Relaxed structures from a DFT study of an ordered alloy with Zn on 1 of 8 Ga sites in GaAs (F-43m); neutral Ga7ZnAs8 cell of symmetry F-43m, in shear on (111) along [11-2]

They can include metastable forms, forms that only their symmetry keeps from distorting, and reference structures, such as a clean host or a free molecule. Many lattices were held, and may come from another functional.

The crystal with its guest (Ga7ZnAs8), relaxed in r2SCAN with the lattice free:
{"group": "F-43m", "cell": {"a": 11.323}, "sites": [["As", "16e", 0.1237, 0.1237, 0.1237], ["As", "16e", 0.1253, 0.1253, 0.6253], ["Ga", "4b", 0, 0, 0.5], ["Ga", "24g", 0.0027, 0.25, 0.25], ["Zn", "4a", 0, 0, 0]]}

The crystal with its guest (Ga7ZnAs8), relaxed in r2SCAN with its shear strain held at 1.4% and its other strains free:
{"group": "Cm", "cell": {"a": 13.802, "b": 8.022, "c": 8.053, "beta": 125.53}, "sites": [["As", "2a", 0.3747, 0, 0.6255], ["As", "2a", 0.3748, 0, 0.1243], ["As", "2a", 0.3767, 0.5, 0.6292], ["As", "2a", 0.3767, 0.5, 0.1245], ["As", "4b", 0.1237, 0.2476, 0.124], ["As", "4b", 0.1255, 0.2494, 0.6257], ["Ga", "2a", 0.0026, 0.5, 0.0024], ["Ga", "2a", 0.497, 0.5, 0.4969], ["Ga", "2a", 0.4999, 0, 0.4997], ["Ga", "4b", 0.2498, 0.2526, 0.0023], ["Ga", "4b", 0.2499, 0.2527, 0.497], ["Zn", "2a", 0.4997, 0.5, 0.9994]]}

The crystal with its guest (Ga7ZnAs8), relaxed in r2SCAN with its shear strain held at 3.5% and its other strains free:
{"group": "Cm", "cell": {"a": 13.709, "b": 8.048, "c": 8.125, "beta": 125.95}, "sites": [["As", "2a", 0.375, 0, 0.1251], ["As", "2a", 0.375, 0, 0.6258], ["As", "2a", 0.3769, 0.5, 0.6293], ["As", "2a", 0.3771, 0.5, 0.1255], ["As", "4b", 0.1237, 0.2477, 0.1243], ["As", "4b", 0.1259, 0.2493, 0.6263], ["Ga", "2a", 0.0025, 0.5, 0.0021], ["Ga", "2a", 0.4966, 0.5, 0.4963], ["Ga", "2a", 0.5, 0, 0.4996], ["Ga", "4b", 0.2496, 0.2524, 0.0018], ["Ga", "4b", 0.2496, 0.2525, 0.4966], ["Zn", "2a", 0.4992, 0.5, 0.9982]]}

The crystal with its guest (Ga7ZnAs8), relaxed in r2SCAN with its shear strain held at 7% and its other strains free:
{"group": "Cm", "cell": {"a": 13.565, "b": 8.093, "c": 8.244, "beta": 126.76}, "sites": [["As", "2a", 0.3752, 0, 0.6261], ["As", "2a", 0.3753, 0, 0.1258], ["As", "2a", 0.3778, 0.5, 0.6298], ["As", "2a", 0.378, 0.5, 0.1272], ["As", "4b", 0.1238, 0.248, 0.1248], ["As", "4b", 0.1264, 0.2494, 0.627], ["Ga", "2a", 0.0021, 0.5, 0.0014], ["Ga", "2a", 0.496, 0.5, 0.4954], ["Ga", "2a", 0.4997, 0, 0.4992], ["Ga", "4b", 0.2492, 0.2523, 0.0009], ["Ga", "4b", 0.2493, 0.2525, 0.4963], ["Zn", "2a", 0.4985, 0.5, 0.997]]}

The crystal with its guest (Ga7ZnAs8), relaxed in r2SCAN with its shear strain held at 10.5% and its other strains free:
{"group": "Cm", "cell": {"a": 13.438, "b": 8.144, "c": 8.363, "beta": 127.7}, "sites": [["As", "2a", 0.3755, 0, 0.6262], ["As", "2a", 0.3755, 0, 0.1263], ["As", "2a", 0.3782, 0.5, 0.6296], ["As", "2a", 0.3787, 0.5, 0.1286], ["As", "4b", 0.1235, 0.2481, 0.1247], ["As", "4b", 0.127, 0.2495, 0.6277], ["Ga", "2a", 0.0019, 0.5, 0.0012], ["Ga", "2a", 0.4958, 0.5, 0.4952], ["Ga", "2a", 0.4995, 0, 0.499], ["Ga", "4b", 0.2489, 0.2522, 0.0007], ["Ga", "4b", 0.249, 0.2522, 0.4959], ["Zn", "2a", 0.4978, 0.5, 0.996]]}

The crystal with its guest (Ga7ZnAs8), relaxed in r2SCAN with its shear strain held at 14% and its other strains free:
{"group": "Cm", "cell": {"a": 13.325, "b": 8.193, "c": 8.484, "beta": 128.71}, "sites": [["As", "2a", 0.3758, 0, 0.6263], ["As", "2a", 0.3759, 0, 0.127], ["As", "2a", 0.3788, 0.5, 0.6296], ["As", "2a", 0.3793, 0.5, 0.1298], ["As", "4b", 0.1234, 0.2482, 0.1246], ["As", "4b", 0.1276, 0.2496, 0.6283], ["Ga", "2a", 0.0018, 0.5, 0.0011], ["Ga", "2a", 0.4956, 0.5, 0.4949], ["Ga", "2a", 0.4993, 0, 0.4987], ["Ga", "4b", 0.2486, 0.252, 0.0002], ["Ga", "4b", 0.2486, 0.2521, 0.4955], ["Zn", "2a", 0.497, 0.5, 0.9953]]}

The crystal with its guest (Ga7ZnAs8), relaxed in r2SCAN with its shear strain held at 17.5% and its other strains free:
{"group": "Cm", "cell": {"a": 13.227, "b": 8.241, "c": 8.607, "beta": 129.77}, "sites": [["As", "2a", 0.3762, 0, 0.6266], ["As", "2a", 0.3764, 0, 0.1276], ["As", "2a", 0.3794, 0.5, 0.6296], ["As", "2a", 0.3799, 0.5, 0.1311], ["As", "4b", 0.1233, 0.2483, 0.1243], ["As", "4b", 0.1284, 0.2497, 0.629], ["Ga", "2a", 0.0015, 0.5, 0.0009], ["Ga", "2a", 0.4953, 0.5, 0.4948], ["Ga", "2a", 0.499, 0, 0.4986], ["Ga", "4b", 0.2482, 0.252, 0.495], ["Ga", "4b", 0.2482, 0.2518, 0], ["Zn", "2a", 0.496, 0.5, 0.9944]]}

The crystal with its guest (Ga7ZnAs8), relaxed in r2SCAN with its shear strain held at 21% and its other strains free:
{"group": "Cm", "cell": {"a": 13.142, "b": 8.288, "c": 8.731, "beta": 130.88}, "sites": [["As", "2a", 0.3765, 0, 0.6267], ["As", "2a", 0.3769, 0, 0.1283], ["As", "2a", 0.38, 0.5, 0.6294], ["As", "2a", 0.3805, 0.5, 0.1321], ["As", "4b", 0.1232, 0.2482, 0.124], ["As", "4b", 0.1291, 0.2497, 0.6298], ["Ga", "2a", 0.0013, 0.5, 0.0007], ["Ga", "2a", 0.495, 0.5, 0.4945], ["Ga", "2a", 0.4988, 0, 0.4986], ["Ga", "4b", 0.2477, 0.2519, 0.4945], ["Ga", "4b", 0.2479, 0.2517, 0.9998], ["Zn", "2a", 0.4951, 0.5, 0.9936]]}

The crystal with its guest (Ga7ZnAs8), relaxed in r2SCAN with its shear strain held at 24.5% and its other strains free:
{"group": "Cm", "cell": {"a": 13.067, "b": 8.334, "c": 8.852, "beta": 132.05}, "sites": [["As", "2a", 0.377, 0, 0.6269], ["As", "2a", 0.3774, 0, 0.1288], ["As", "2a", 0.3805, 0.5, 0.6293], ["As", "2a", 0.381, 0.5, 0.1329], ["As", "4b", 0.123, 0.2483, 0.1237], ["As", "4b", 0.1298, 0.2496, 0.6304], ["Ga", "2a", 0.001, 0.5, 0.0006], ["Ga", "2a", 0.4945, 0.5, 0.494], ["Ga", "2a", 0.4986, 0, 0.4984], ["Ga", "4b", 0.2473, 0.2517, 0.4941], ["Ga", "4b", 0.2475, 0.2516, 0.9997], ["Zn", "2a", 0.4947, 0.5, 0.9932]]}

The crystal with its guest (Ga7ZnAs8), relaxed in r2SCAN with its shear strain held at 28% and its other strains free:
{"group": "Cm", "cell": {"a": 13.015, "b": 8.373, "c": 8.98, "beta": 133.24}, "sites": [["As", "2a", 0.3776, 0, 0.6271], ["As", "2a", 0.3781, 0, 0.1296], ["As", "2a", 0.3814, 0.5, 0.6294], ["As", "2a", 0.3817, 0.5, 0.1342], ["As", "4b", 0.123, 0.2482, 0.1234], ["As", "4b", 0.131, 0.2496, 0.6313], ["Ga", "2a", 0.0003, 0.5, 0.0001], ["Ga", "2a", 0.494, 0.5, 0.4936], ["Ga", "2a", 0.4984, 0, 0.4984], ["Ga", "4b", 0.2467, 0.2519, 0.4935], ["Ga", "4b", 0.2469, 0.2516, 0.9995], ["Zn", "2a", 0.4934, 0.5, 0.9926]]}

The crystal with its guest (Ga7ZnAs8), relaxed in r2SCAN with its shear strain held at 31.5% and its other strains free:
{"group": "Cm", "cell": {"a": 12.979, "b": 8.407, "c": 9.11, "beta": 134.46}, "sites": [["As", "2a", 0.3785, 0, 0.6272], ["As", "2a", 0.3786, 0, 0.1302], ["As", "2a", 0.3824, 0.5, 0.6295], ["As", "2a", 0.3825, 0.5, 0.1358], ["As", "4b", 0.1227, 0.248, 0.1228], ["As", "4b", 0.1325, 0.2496, 0.6325], ["Ga", "2a", 0.4936, 0.5, 0.4935], ["Ga", "2a", 0.4982, 0, 0.4983], ["Ga", "2a", 0.4995, 0, 0.9994], ["Ga", "4b", 0.2461, 0.2518, 0.4926], ["Ga", "4b", 0.2461, 0.2518, 0.9992], ["Zn", "2a", 0.4921, 0.5, 0.992]]}

The crystal with its guest (Ga7ZnAs8), relaxed in r2SCAN with its shear strain held at 35% and its other strains free:
{"group": "Cm", "cell": {"a": 12.918, "b": 8.431, "c": 9.052, "beta": 134.31}, "sites": [["As", "2a", 0.2456, 0.5, 0.8619], ["As", "2a", 0.2478, 0, 0.8681], ["As", "2a", 0.2522, 0.5, 0.3729], ["As", "2a", 0.2541, 0, 0.3708], ["As", "4b", 0.4997, 0.2496, 0.3652], ["As", "4b", 0.4998, 0.2522, 0.8775], ["Ga", "2a", 0.0002, 0, 0.5022], ["Ga", "2a", 0.0005, 0.5, 0.0021], ["Ga", "2a", 0.5, 0, 0.5068], ["Ga", "4b", 0.2461, 0.2517, 0.0008], ["Ga", "4b", 0.2539, 0.2483, 0.5089], ["Zn", "2a", 0.0005, 0, 0.0104]]}

The crystal with its guest (Ga7ZnAs8), relaxed in r2SCAN with its shear strain held at 42% and its other strains free:
{"group": "Cm", "cell": {"a": 12.751, "b": 8.459, "c": 8.636, "beta": 131.79}, "sites": [["As", "2a", 0.2424, 0.5, 0.855], ["As", "2a", 0.245, 0, 0.8621], ["As", "2a", 0.2534, 0.5, 0.3714], ["As", "2a", 0.2565, 0, 0.371], ["As", "4b", 0.4989, 0.2496, 0.3583], ["As", "4b", 0.4995, 0.2524, 0.878], ["Ga", "2a", 0.0003, 0.5, 0.5077], ["Ga", "2a", 0.0003, 0.5, 0.0061], ["Ga", "2a", 0.0004, 0, 0.5034], ["Ga", "4b", 0.2458, 0.2517, 0.0029], ["Ga", "4b", 0.2557, 0.2484, 0.5138], ["Zn", "2a", 0.0019, 0, 0.0172]]}

The crystal with its guest (Ga7ZnAs8), relaxed in r2SCAN with its shear strain held at 45.5% and its other strains free:
{"group": "Cm", "cell": {"a": 12.676, "b": 8.455, "c": 8.435, "beta": 130.48}, "sites": [["As", "2a", 0.2405, 0.5, 0.8496], ["As", "2a", 0.2434, 0, 0.858], ["As", "2a", 0.254, 0.5, 0.3706], ["As", "2a", 0.2575, 0, 0.3711], ["As", "4b", 0.4979, 0.2497, 0.3532], ["As", "4b", 0.4996, 0.2525, 0.8784], ["Ga", "2a", 0.0001, 0.5, 0.5074], ["Ga", "2a", 0.0004, 0, 0.5036], ["Ga", "2a", 0.0008, 0.5, 0.0105], ["Ga", "4b", 0.2451, 0.2518, 0.0037], ["Ga", "4b", 0.2572, 0.2486, 0.5179], ["Zn", "2a", 0.0039, 0, 0.0227]]}

The crystal with its guest (Ga7ZnAs8), relaxed in r2SCAN with its shear strain held at 38.5% and its other strains free:
{"group": "Cm", "cell": {"a": 12.837, "b": 8.444, "c": 8.845, "beta": 133.08}, "sites": [["As", "2a", 0.2441, 0.5, 0.8584], ["As", "2a", 0.2465, 0, 0.8658], ["As", "2a", 0.2527, 0.5, 0.3718], ["As", "2a", 0.2553, 0, 0.371], ["As", "4b", 0.4995, 0.2497, 0.3621], ["As", "4b", 0.4996, 0.2522, 0.8775], ["Ga", "2a", 0.0001, 0.5, 0.004], ["Ga", "2a", 0.0001, 0.5, 0.5072], ["Ga", "2a", 0.0005, 0, 0.5032], ["Ga", "4b", 0.246, 0.252, 0.0021], ["Ga", "4b", 0.2546, 0.2483, 0.511], ["Zn", "2a", 0.0013, 0, 0.0132]]}

The crystal with its guest (Ga7ZnAs8), relaxed in PBEsol with the lattice free:
{"group": "F-43m", "cell": {"a": 11.299}, "sites": [["As", "16e", 0.1233, 0.1233, 0.3767], ["As", "16e", 0.1254, 0.1254, 0.8746], ["Ga", "4a", 0, 0, 0], ["Ga", "24g", 0.0028, 0.25, 0.25], ["Zn", "4b", 0, 0, 0.5]]}

The crystal with its guest (Ga7ZnAs8), relaxed in PBEsol with its shear strain held at 1.4% and its other strains free:
{"group": "Cm", "cell": {"a": 13.775, "b": 8.006, "c": 8.037, "beta": 125.52}, "sites": [["As", "2a", 0.3747, 0, 0.6256], ["As", "2a", 0.3748, 0, 0.1242], ["As", "2a", 0.377, 0.5, 0.6304], ["As", "2a", 0.3771, 0.5, 0.1241], ["As", "4b", 0.1234, 0.2467, 0.1236], ["As", "4b", 0.1256, 0.2492, 0.6258], ["Ga", "2a", 0.0028, 0.5, 0.0026], ["Ga", "2a", 0.4969, 0.5, 0.4967], ["Ga", "2a", 0.4999, 0, 0.4998], ["Ga", "4b", 0.2498, 0.2527, 0.0024], ["Ga", "4b", 0.2499, 0.2528, 0.4969], ["Zn", "2a", 0.4997, 0.5, 0.9993]]}

The crystal with its guest (Ga7ZnAs8), relaxed in PBEsol with its shear strain held at 3.5% and its other strains free:
{"group": "Cm", "cell": {"a": 13.68, "b": 8.033, "c": 8.107, "beta": 125.95}, "sites": [["As", "2a", 0.3749, 0, 0.626], ["As", "2a", 0.375, 0, 0.1249], ["As", "2a", 0.3773, 0.5, 0.6306], ["As", "2a", 0.3775, 0.5, 0.1251], ["As", "4b", 0.1233, 0.2468, 0.1239], ["As", "4b", 0.1259, 0.2492, 0.6263], ["Ga", "2a", 0.0027, 0.5, 0.0023], ["Ga", "2a", 0.4965, 0.5, 0.4961], ["Ga", "2a", 0.4998, 0, 0.4997], ["Ga", "4b", 0.2496, 0.2526, 0.0019], ["Ga", "4b", 0.2496, 0.2527, 0.4965], ["Zn", "2a", 0.4992, 0.5, 0.9982]]}

The crystal with its guest (Ga7ZnAs8), relaxed in PBEsol with its shear strain held at 7% and its other strains free:
{"group": "Cm", "cell": {"a": 13.539, "b": 8.077, "c": 8.227, "beta": 126.77}, "sites": [["As", "2a", 0.3752, 0, 0.6264], ["As", "2a", 0.3754, 0, 0.1259], ["As", "2a", 0.378, 0.5, 0.6308], ["As", "2a", 0.3784, 0.5, 0.1268], ["As", "4b", 0.1234, 0.247, 0.1243], ["As", "4b", 0.1265, 0.2493, 0.6272], ["Ga", "2a", 0.0024, 0.5, 0.0017], ["Ga", "2a", 0.496, 0.5, 0.4954], ["Ga", "2a", 0.4996, 0, 0.4994], ["Ga", "4b", 0.2492, 0.2526, 0.4959], ["Ga", "4b", 0.2493, 0.2524, 0.0011], ["Zn", "2a", 0.4983, 0.5, 0.9966]]}

The crystal with its guest (Ga7ZnAs8), relaxed in PBEsol with its shear strain held at 10.5% and its other strains free:
{"group": "Cm", "cell": {"a": 13.406, "b": 8.131, "c": 8.344, "beta": 127.7}, "sites": [["As", "2a", 0.3754, 0, 0.6265], ["As", "2a", 0.3757, 0, 0.1264], ["As", "2a", 0.3785, 0.5, 0.6307], ["As", "2a", 0.3791, 0.5, 0.1282], ["As", "4b", 0.1231, 0.2471, 0.1243], ["As", "4b", 0.1271, 0.2494, 0.6279], ["Ga", "2a", 0.0023, 0.5, 0.0015], ["Ga", "2a", 0.4958, 0.5, 0.4951], ["Ga", "2a", 0.4994, 0, 0.4991], ["Ga", "4b", 0.2489, 0.2524, 0.4955], ["Ga", "4b", 0.249, 0.2522, 0.0009], ["Zn", "2a", 0.4974, 0.5, 0.9956]]}

The crystal with its guest (Ga7ZnAs8), relaxed in PBEsol with its shear strain held at 14% and its other strains free:
{"group": "Cm", "cell": {"a": 13.293, "b": 8.18, "c": 8.465, "beta": 128.71}, "sites": [["As", "2a", 0.3758, 0, 0.6267], ["As", "2a", 0.376, 0, 0.127], ["As", "2a", 0.3792, 0.5, 0.6308], ["As", "2a", 0.3797, 0.5, 0.1294], ["As", "4b", 0.123, 0.2472, 0.1241], ["As", "4b", 0.1279, 0.2495, 0.6287], ["Ga", "2a", 0.0019, 0.5, 0.0012], ["Ga", "2a", 0.4956, 0.5, 0.4948], ["Ga", "2a", 0.4991, 0, 0.4987], ["Ga", "4b", 0.2485, 0.2523, 0.4951], ["Ga", "4b", 0.2486, 0.2521, 0.0005], ["Zn", "2a", 0.4966, 0.5, 0.9948]]}

The crystal with its guest (Ga7ZnAs8), relaxed in PBEsol with its shear strain held at 17.5% and its other strains free:
{"group": "Cm", "cell": {"a": 13.191, "b": 8.229, "c": 8.584, "beta": 129.78}, "sites": [["As", "2a", 0.3761, 0, 0.6268], ["As", "2a", 0.3764, 0, 0.1276], ["As", "2a", 0.3799, 0.5, 0.6309], ["As", "2a", 0.3804, 0.5, 0.1306], ["As", "4b", 0.123, 0.2473, 0.124], ["As", "4b", 0.1285, 0.2496, 0.6293], ["Ga", "2a", 0.0016, 0.5, 0.0009], ["Ga", "2a", 0.4953, 0.5, 0.4946], ["Ga", "2a", 0.4988, 0, 0.4985], ["Ga", "4b", 0.2481, 0.2523, 0.4946], ["Ga", "4b", 0.2482, 0.2521, 0.0001], ["Zn", "2a", 0.4958, 0.5, 0.9941]]}

The crystal with its guest (Ga7ZnAs8), relaxed in PBEsol with its shear strain held at 21% and its other strains free:
{"group": "Cm", "cell": {"a": 13.102, "b": 8.278, "c": 8.704, "beta": 130.9}, "sites": [["As", "2a", 0.3765, 0, 0.6269], ["As", "2a", 0.377, 0, 0.1282], ["As", "2a", 0.3805, 0.5, 0.6309], ["As", "2a", 0.3811, 0.5, 0.1317], ["As", "4b", 0.1229, 0.2474, 0.1237], ["As", "4b", 0.1293, 0.2496, 0.6301], ["Ga", "2a", 0.0012, 0.5, 0.0006], ["Ga", "2a", 0.4949, 0.5, 0.4943], ["Ga", "2a", 0.4986, 0, 0.4983], ["Ga", "4b", 0.2475, 0.2522, 0.4941], ["Ga", "4b", 0.2478, 0.252, 0], ["Zn", "2a", 0.4949, 0.5, 0.9934]]}

The crystal with its guest (Ga7ZnAs8), relaxed in PBEsol with its shear strain held at 24.5% and its other strains free:
{"group": "Cm", "cell": {"a": 13.028, "b": 8.326, "c": 8.825, "beta": 132.08}, "sites": [["As", "2a", 0.3771, 0, 0.627], ["As", "2a", 0.3775, 0, 0.1289], ["As", "2a", 0.3811, 0.5, 0.6306], ["As", "2a", 0.3818, 0.5, 0.1327], ["As", "4b", 0.1226, 0.2474, 0.1233], ["As", "4b", 0.1303, 0.2495, 0.6309], ["Ga", "2a", 0.0007, 0.5, 0.0003], ["Ga", "2a", 0.4947, 0.5, 0.4941], ["Ga", "2a", 0.4987, 0, 0.4985], ["Ga", "4b", 0.247, 0.252, 0.4935], ["Ga", "4b", 0.2473, 0.252, 0.9999], ["Zn", "2a", 0.494, 0.5, 0.9926]]}

The crystal with its guest (Ga7ZnAs8), relaxed in PBEsol with its shear strain held at 28% and its other strains free:
{"group": "Cm", "cell": {"a": 12.963, "b": 8.367, "c": 8.946, "beta": 133.27}, "sites": [["As", "2a", 0.3778, 0, 0.6272], ["As", "2a", 0.3782, 0, 0.1296], ["As", "2a", 0.3819, 0.5, 0.6308], ["As", "2a", 0.3825, 0.5, 0.134], ["As", "4b", 0.1225, 0.2474, 0.1229], ["As", "4b", 0.1316, 0.2494, 0.6319], ["Ga", "2a", 0, 0.5, 0.9998], ["Ga", "2a", 0.4941, 0.5, 0.4939], ["Ga", "2a", 0.4985, 0, 0.4984], ["Ga", "4b", 0.2464, 0.252, 0.4927], ["Ga", "4b", 0.2467, 0.252, 0.9997], ["Zn", "2a", 0.4927, 0.5, 0.9918]]}

The crystal with its guest (Ga7ZnAs8), relaxed in PBEsol with its shear strain held at 35% and its other strains free:
{"group": "Cm", "cell": {"a": 12.843, "b": 8.418, "c": 8.995, "beta": 134.27}, "sites": [["As", "2a", 0.2468, 0.5, 0.8617], ["As", "2a", 0.2479, 0, 0.8678], ["As", "2a", 0.2518, 0.5, 0.3716], ["As", "2a", 0.253, 0, 0.3684], ["As", "4b", 0.4997, 0.2494, 0.364], ["As", "4b", 0.4998, 0.2529, 0.8776], ["Ga", "2a", 0, 0.5, 0.5068], ["Ga", "2a", 0.0001, 0.5, 0.0031], ["Ga", "2a", 0.0002, 0, 0.5027], ["Ga", "4b", 0.246, 0.2521, 0.0016], ["Ga", "4b", 0.2542, 0.2481, 0.51], ["Zn", "2a", 0.0006, 0, 0.0116]]}

The crystal with its guest (Ga7ZnAs8), relaxed in PBEsol with its shear strain held at 31.5% and its other strains free:
{"group": "Cm", "cell": {"a": 12.92, "b": 8.398, "c": 9.072, "beta": 134.48}, "sites": [["As", "2a", 0.3787, 0, 0.6273], ["As", "2a", 0.3795, 0, 0.1311], ["As", "2a", 0.3831, 0.5, 0.1354], ["As", "2a", 0.3834, 0.5, 0.6314], ["As", "4b", 0.1222, 0.2472, 0.1223], ["As", "4b", 0.1335, 0.2494, 0.6336], ["Ga", "2a", 0.4937, 0.5, 0.4936], ["Ga", "2a", 0.4982, 0, 0.4984], ["Ga", "2a", 0.4986, 0, 0.9983], ["Ga", "4b", 0.2455, 0.2522, 0.4916], ["Ga", "4b", 0.2456, 0.2518, 0.9992], ["Zn", "2a", 0.4909, 0.5, 0.9909]]}

The crystal with its guest (Ga7ZnAs8), relaxed in PBEsol with its shear strain held at 38.5% and its other strains free:
{"group": "Cm", "cell": {"a": 12.742, "b": 8.44, "c": 8.77, "beta": 133.02}, "sites": [["As", "2a", 0.2457, 0.5, 0.8581], ["As", "2a", 0.247, 0, 0.8653], ["As", "2a", 0.2521, 0.5, 0.3717], ["As", "2a", 0.2535, 0, 0.3668], ["As", "4b", 0.4993, 0.2499, 0.3607], ["As", "4b", 0.4997, 0.2525, 0.8775], ["Ga", "2a", 0.0001, 0, 0.5042], ["Ga", "2a", 0.0002, 0.5, 0.5066], ["Ga", "2a", 0.0006, 0.5, 0.0068], ["Ga", "4b", 0.2459, 0.2522, 0.0027], ["Ga", "4b", 0.255, 0.2475, 0.5126], ["Zn", "2a", 0.001, 0, 0.0139]]}

The crystal with its guest (Ga7ZnAs8), relaxed in RPBE with the lattice free:
{"group": "F-43m", "cell": {"a": 11.595}, "sites": [["As", "16e", 0.1237, 0.1237, 0.1237], ["As", "16e", 0.1253, 0.1253, 0.6253], ["Ga", "4b", 0, 0, 0.5], ["Ga", "24g", 0.0029, 0.25, 0.25], ["Zn", "4a", 0, 0, 0]]}

The crystal with its guest (Ga7ZnAs8), relaxed in RPBE with its shear strain held at 1.4% and its other strains free:
{"group": "Cm", "cell": {"a": 14.136, "b": 8.216, "c": 8.248, "beta": 125.53}, "sites": [["As", "2a", 0.3747, 0, 0.6255], ["As", "2a", 0.3748, 0, 0.1244], ["As", "2a", 0.3766, 0.5, 0.629], ["As", "2a", 0.3766, 0.5, 0.1245], ["As", "4b", 0.1237, 0.2476, 0.124], ["As", "4b", 0.1255, 0.2493, 0.6257], ["Ga", "2a", 0.0028, 0.5, 0.0027], ["Ga", "2a", 0.4968, 0.5, 0.4967], ["Ga", "2a", 0.4999, 0, 0.4998], ["Ga", "4b", 0.2499, 0.2529, 0.4969], ["Ga", "4b", 0.2499, 0.2528, 0.0025], ["Zn", "2a", 0.4997, 0.5, 0.9994]]}

The crystal with its guest (Ga7ZnAs8), relaxed in RPBE with its shear strain held at 3.5% and its other strains free:
{"group": "Cm", "cell": {"a": 14.042, "b": 8.24, "c": 8.322, "beta": 125.96}, "sites": [["As", "2a", 0.3749, 0, 0.6258], ["As", "2a", 0.375, 0, 0.125], ["As", "2a", 0.377, 0.5, 0.6293], ["As", "2a", 0.3772, 0.5, 0.1256], ["As", "4b", 0.1237, 0.2477, 0.1243], ["As", "4b", 0.1258, 0.2494, 0.6262], ["Ga", "2a", 0.0028, 0.5, 0.0024], ["Ga", "2a", 0.4964, 0.5, 0.496], ["Ga", "2a", 0.4998, 0, 0.4996], ["Ga", "4b", 0.2497, 0.2528, 0.4965], ["Ga", "4b", 0.2497, 0.2527, 0.002], ["Zn", "2a", 0.4992, 0.5, 0.9982]]}

The crystal with its guest (Ga7ZnAs8), relaxed in RPBE with its shear strain held at 7% and its other strains free:
{"group": "Cm", "cell": {"a": 13.895, "b": 8.285, "c": 8.444, "beta": 126.77}, "sites": [["As", "2a", 0.3751, 0, 0.6261], ["As", "2a", 0.3754, 0, 0.1259], ["As", "2a", 0.3775, 0.5, 0.6292], ["As", "2a", 0.378, 0.5, 0.1272], ["As", "4b", 0.1237, 0.2479, 0.1245], ["As", "4b", 0.1264, 0.2495, 0.627], ["Ga", "2a", 0.0026, 0.5, 0.0021], ["Ga", "2a", 0.496, 0.5, 0.4955], ["Ga", "2a", 0.4996, 0, 0.4994], ["Ga", "4b", 0.2492, 0.2525, 0.4961], ["Ga", "4b", 0.2494, 0.2524, 0.0014], ["Zn", "2a", 0.4983, 0.5, 0.9966]]}

The crystal with its guest (Ga7ZnAs8), relaxed in RPBE with its shear strain held at 10.5% and its other strains free:
{"group": "Cm", "cell": {"a": 13.765, "b": 8.337, "c": 8.568, "beta": 127.68}, "sites": [["As", "2a", 0.3754, 0, 0.6263], ["As", "2a", 0.3757, 0, 0.1265], ["As", "2a", 0.378, 0.5, 0.6291], ["As", "2a", 0.3786, 0.5, 0.1286], ["As", "4b", 0.1235, 0.248, 0.1245], ["As", "4b", 0.1269, 0.2496, 0.6276], ["Ga", "2a", 0.0026, 0.5, 0.002], ["Ga", "2a", 0.4958, 0.5, 0.4952], ["Ga", "2a", 0.4994, 0, 0.4992], ["Ga", "4b", 0.249, 0.2523, 0.4957], ["Ga", "4b", 0.2492, 0.2521, 0.001], ["Zn", "2a", 0.4976, 0.5, 0.9957]]}

The crystal with its guest (Ga7ZnAs8), relaxed in RPBE with its shear strain held at 14% and its other strains free:
{"group": "Cm", "cell": {"a": 13.652, "b": 8.383, "c": 8.694, "beta": 128.68}, "sites": [["As", "2a", 0.3757, 0, 0.6264], ["As", "2a", 0.376, 0, 0.1271], ["As", "2a", 0.3786, 0.5, 0.6292], ["As", "2a", 0.3793, 0.5, 0.1298], ["As", "4b", 0.1234, 0.2482, 0.1245], ["As", "4b", 0.1274, 0.2496, 0.6282], ["Ga", "2a", 0.0023, 0.5, 0.0017], ["Ga", "2a", 0.4954, 0.5, 0.4947], ["Ga", "2a", 0.4992, 0, 0.4989], ["Ga", "4b", 0.2486, 0.2521, 0.4955], ["Ga", "4b", 0.2488, 0.252, 0.0005], ["Zn", "2a", 0.4971, 0.5, 0.9951]]}

The crystal with its guest (Ga7ZnAs8), relaxed in RPBE with its shear strain held at 17.5% and its other strains free:
{"group": "Cm", "cell": {"a": 13.552, "b": 8.43, "c": 8.82, "beta": 129.73}, "sites": [["As", "2a", 0.3761, 0, 0.6265], ["As", "2a", 0.3762, 0, 0.1275], ["As", "2a", 0.3793, 0.5, 0.6293], ["As", "2a", 0.3799, 0.5, 0.1309], ["As", "4b", 0.1233, 0.2483, 0.1243], ["As", "4b", 0.1281, 0.2496, 0.6288], ["Ga", "2a", 0.0019, 0.5, 0.0014], ["Ga", "2a", 0.495, 0.5, 0.4943], ["Ga", "2a", 0.499, 0, 0.4986], ["Ga", "4b", 0.2483, 0.2521, 0.4951], ["Ga", "4b", 0.2483, 0.252, 0.0002], ["Zn", "2a", 0.4965, 0.5, 0.9946]]}

The crystal with its guest (Ga7ZnAs8), relaxed in RPBE with its shear strain held at 21% and its other strains free:
{"group": "Cm", "cell": {"a": 13.469, "b": 8.475, "c": 8.949, "beta": 130.85}, "sites": [["As", "2a", 0.3766, 0, 0.6267], ["As", "2a", 0.3766, 0, 0.1279], ["As", "2a", 0.38, 0.5, 0.6293], ["As", "2a", 0.3805, 0.5, 0.1321], ["As", "4b", 0.1231, 0.2484, 0.1241], ["As", "4b", 0.1289, 0.2496, 0.6295], ["Ga", "2a", 0.0014, 0.5, 0.0011], ["Ga", "2a", 0.4947, 0.5, 0.494], ["Ga", "2a", 0.4989, 0, 0.4984], ["Ga", "4b", 0.2479, 0.252, 0], ["Ga", "4b", 0.2479, 0.252, 0.4947], ["Zn", "2a", 0.4958, 0.5, 0.994]]}

The crystal with its guest (Ga7ZnAs8), relaxed in RPBE with its shear strain held at 24.5% and its other strains free:
{"group": "Cm", "cell": {"a": 13.403, "b": 8.518, "c": 9.079, "beta": 132.02}, "sites": [["As", "2a", 0.377, 0, 0.1285], ["As", "2a", 0.3772, 0, 0.6268], ["As", "2a", 0.3807, 0.5, 0.6293], ["As", "2a", 0.381, 0.5, 0.1331], ["As", "4b", 0.1229, 0.2483, 0.1237], ["As", "4b", 0.1298, 0.2496, 0.6303], ["Ga", "2a", 0.0011, 0.5, 0.0008], ["Ga", "2a", 0.4943, 0.5, 0.4937], ["Ga", "2a", 0.4988, 0, 0.4983], ["Ga", "4b", 0.2474, 0.252, 0.9998], ["Ga", "4b", 0.2475, 0.252, 0.4942], ["Zn", "2a", 0.4948, 0.5, 0.9935]]}
